Relaxed structures: P4/mbm Mo3B2(201) on P6/mmm BaAg5(10-10)

1 cell of Mo3B2(201) on 2 of BaAg5(10-10), with [010] along [1-210]; the film is strained by +4.4% and −3.1% in the plane and −0.2% along its normal. The learned potential PET-MAD placed the film on the substrate, for up to three pairs of terminations. DFT then relaxed up to 6 Å on each side of the interface, with the rest of the substrate held and the rest of the film rigid, and the same atoms of each slab alone.

The interface (30 Ag, 24 B, 6 Ba and 36 Mo atoms), relaxed in r2SCAN+rVV10:
96
Lattice="0 5.8249 0 -9.0812 0 0 0 0 40.32" pbc="T T F"
Ba -9.078 2.912 6.991
Ba -4.537 2.912 6.991
Ag -6.815 5.824 7.15
Ag -2.275 5.824 7.15
Ag -4.545 0.003 8.811
Ag -0.004 0.003 8.811
Ag -6.813 1.476 9.582
Ag -2.273 1.476 9.582
Ag -6.813 4.35 9.586
Ag -2.272 4.35 9.586
Ag -4.543 2.913 10.393
Ag -0.002 2.913 10.393
Ba -4.541 0 12.101
Ba 0 0 12.101
Ag -6.811 2.913 12.101
Ag -2.27 2.913 12.101
Ag -4.541 2.913 13.782
Ag 0 2.913 13.782
Ag -6.811 1.456 14.623
Ag -2.27 1.456 14.623
Ag -6.811 4.369 14.623
Ag -2.27 4.369 14.623
Ag -4.541 0 15.464
Ag 0 0 15.464
Ba -4.625 2.905 17.126
Ba -0.084 2.925 17.126
Ag -6.833 0.022 17.167
Ag -2.292 5.81 17.167
Ag -9.073 0.08 19.01
Ag -4.532 5.757 19.01
Ag -2.399 1.55 19.546
Ag -6.94 4.288 19.547
Ag -6.669 1.429 19.734
Ag -2.127 4.41 19.736
Ag -0.025 2.616 20.302
Ag -4.566 3.223 20.301
B -7.853 0.791 21.752
B -3.312 5.053 21.752
Mo -1.134 0.341 21.971
Mo -5.673 5.503 21.97
Mo -3.673 1.44 22.139
Mo -8.214 4.404 22.139
B -8.771 2.111 22.605
Mo -6.36 2.42 22.554
Mo -1.819 3.425 22.555
B -4.23 3.733 22.605
B -5.409 0.838 23.867
B -0.869 5.007 23.867
Mo -7.868 0.443 24.056
Mo -3.327 5.402 24.056
Mo -1.349 1.461 24.279
Mo -5.89 4.384 24.278
Mo -3.96 2.464 24.628
Mo -8.501 3.381 24.628
B -6.373 2.119 24.811
B -1.833 3.726 24.811
B -3.03 0.818 25.997
B -7.571 5.027 25.997
Mo -5.457 0.455 26.168
Mo -0.916 5.39 26.169
Mo -8.045 1.467 26.491
Mo -3.504 4.377 26.491
Mo -1.564 2.469 26.809
Mo -6.108 3.378 26.809
B -3.975 2.124 26.965
B -8.515 3.719 26.966
B -0.641 0.808 28.167
B -5.178 5.038 28.166
Mo -3.054 0.462 28.323
Mo -7.586 5.379 28.323
Mo -5.651 1.47 28.634
Mo -1.107 4.373 28.634
Mo -8.249 2.462 28.961
Mo -3.708 3.383 28.963
B -1.592 2.107 29.134
B -6.129 3.734 29.135
B -7.309 0.802 30.335
B -2.767 5.042 30.335
Mo -0.646 0.454 30.504
Mo -5.187 5.39 30.508
Mo -3.259 1.475 30.852
Mo -7.798 4.367 30.852
Mo -5.81 2.492 31.093
Mo -1.273 3.351 31.093
B -8.276 2.093 31.259
B -3.734 3.749 31.261
Mo -7.318 0.519 32.577
Mo -2.775 5.328 32.578
B -4.913 0.808 32.689
B -0.373 5.038 32.689
Mo -0.89 1.486 32.961
Mo -5.427 4.359 32.96
Mo -3.44 2.586 33.125
Mo -7.978 3.26 33.123
B -5.848 2.163 33.37
B -1.306 3.678 33.371

The strained slab of P4/mbm Mo3B2(201) alone (24 B and 36 Mo atoms), relaxed in r2SCAN+rVV10:
60
Lattice="0 5.8249 0 -9.0812 0 0 0 0 25.6" pbc="T T F"
B -7.879 0.778 7.018
B -3.338 5.073 7.018
Mo -1.182 0.339 7.256
Mo -5.723 5.513 7.256
Mo -3.717 1.474 7.391
Mo -8.257 4.377 7.392
B -8.812 2.12 7.667
B -4.272 3.732 7.668
Mo -6.392 2.42 7.795
Mo -1.852 3.432 7.795
B -5.443 0.842 9.114
B -0.902 5.01 9.114
Mo -7.899 0.422 9.305
Mo -3.359 5.429 9.305
Mo -1.37 1.47 9.509
Mo -5.911 4.381 9.509
Mo -3.986 2.473 9.859
Mo -8.528 3.378 9.859
B -6.414 2.119 10.044
B -1.873 3.733 10.044
B -3.051 0.828 11.23
B -7.592 5.023 11.23
Mo -5.479 0.463 11.407
Mo -0.938 5.389 11.409
Mo -8.071 1.469 11.734
Mo -3.531 4.381 11.733
Mo -1.582 2.472 12.044
Mo -6.126 3.381 12.044
B -3.993 2.127 12.2
B -8.534 3.722 12.201
B -0.659 0.811 13.403
B -5.196 5.042 13.401
Mo -3.072 0.465 13.558
Mo -7.604 5.382 13.558
Mo -5.668 1.473 13.869
Mo -1.125 4.377 13.869
Mo -8.268 2.465 14.196
Mo -3.726 3.386 14.198
B -1.61 2.111 14.37
B -6.147 3.738 14.371
B -7.327 0.805 15.57
B -2.785 5.045 15.57
Mo -0.664 0.457 15.739
Mo -5.205 5.393 15.744
Mo -3.277 1.478 16.087
Mo -7.816 4.37 16.087
Mo -5.828 2.495 16.328
Mo -1.291 3.354 16.329
B -8.294 2.097 16.494
B -3.752 3.752 16.496
Mo -7.336 0.522 17.812
Mo -2.793 5.332 17.813
B -4.931 0.811 17.924
B -0.391 5.042 17.924
Mo -0.908 1.49 18.196
Mo -5.445 4.363 18.195
Mo -3.458 2.589 18.36
Mo -7.997 3.263 18.358
B -5.866 2.166 18.605
B -1.324 3.681 18.606

The interface (30 Ag, 24 B, 6 Ba and 36 Mo atoms), relaxed in r2SCAN+rVV10:
96
Lattice="0 5.8249 0 -9.0812 0 0 0 0 40.32" pbc="T T F"
Ag -4.546 0.002 6.681
Ag -0.005 0.002 6.681
Ag -6.814 1.421 7.429
Ag -2.274 1.421 7.429
Ag -6.814 4.408 7.429
Ag -2.274 4.408 7.429
Ag -4.545 2.915 8.026
Ag -0.004 2.915 8.026
Ba -4.547 0 9.87
Ba -0.006 0 9.87
Ag -6.812 2.914 9.864
Ag -2.272 2.914 9.864
Ag -4.541 2.913 11.535
Ag 0 2.913 11.535
Ag -6.811 1.456 12.375
Ag -2.27 1.456 12.375
Ag -6.811 4.369 12.375
Ag -2.27 4.369 12.375
Ag -4.541 0 13.216
Ag 0 0 13.216
Ag -6.811 0 14.898
Ag -2.27 0 14.898
Ba -4.541 2.913 14.898
Ba 0 2.913 14.898
Ag -4.535 0.016 16.547
Ag -9.076 5.806 16.547
Ag -6.811 1.472 17.399
Ag -2.24 1.454 17.407
Ag -2.27 4.346 17.398
Ag -6.78 4.363 17.407
Ag -4.538 2.857 18.256
Ag -9.079 2.957 18.256
Ba -8.854 0.081 19.879
Ba -4.314 5.73 19.879
Ag -2.255 2.813 19.955
Ag -6.795 2.997 19.955
B -7.097 2.075 22.043
B -2.557 3.73 22.044
Mo -0.376 2.632 22.269
Mo -4.917 3.174 22.269
Mo -2.883 1.463 22.456
Mo -7.423 4.342 22.456
B -8.043 0.783 22.81
B -3.503 5.022 22.81
Mo -5.62 0.476 22.909
Mo -1.079 5.329 22.909
B -4.645 2.08 24.18
B -0.104 3.725 24.18
Mo -7.13 2.509 24.352
Mo -2.59 3.296 24.352
Mo -0.576 1.45 24.592
Mo -5.117 4.354 24.592
Mo -3.214 0.433 24.96
Mo -7.755 5.372 24.959
B -5.624 0.8 25.12
B -1.084 5.005 25.12
B -2.268 2.091 26.303
B -6.808 3.713 26.303
Mo -4.691 2.455 26.49
Mo -0.15 3.35 26.489
Mo -7.276 1.444 26.8
Mo -2.736 4.36 26.8
Mo -0.799 0.446 27.122
Mo -5.337 5.361 27.122
B -3.207 0.787 27.279
B -7.748 5.016 27.278
B -8.951 2.106 28.479
B -4.414 3.7 28.48
Mo -2.277 2.446 28.636
Mo -6.827 3.354 28.636
Mo -4.88 1.441 28.947
Mo -0.342 4.362 28.947
Mo -7.48 0.45 29.276
Mo -2.941 5.354 29.274
B -0.821 0.802 29.449
B -5.364 5 29.448
B -6.54 2.109 30.648
B -2.001 3.695 30.648
Mo -8.96 2.458 30.822
Mo -4.419 3.346 30.817
Mo -2.49 1.435 31.165
Mo -7.032 4.368 31.165
Mo -5.046 0.419 31.407
Mo -0.502 5.384 31.407
B -7.506 0.817 31.574
B -2.967 4.986 31.572
Mo -6.548 2.396 32.891
Mo -2.01 3.411 32.89
B -4.146 2.106 33.002
B -8.686 3.701 33.002
Mo -0.119 1.427 33.273
Mo -4.663 4.379 33.274
Mo -2.67 0.328 33.437
Mo -7.213 5.479 33.438
B -5.079 0.745 33.684
B -0.54 5.056 33.683
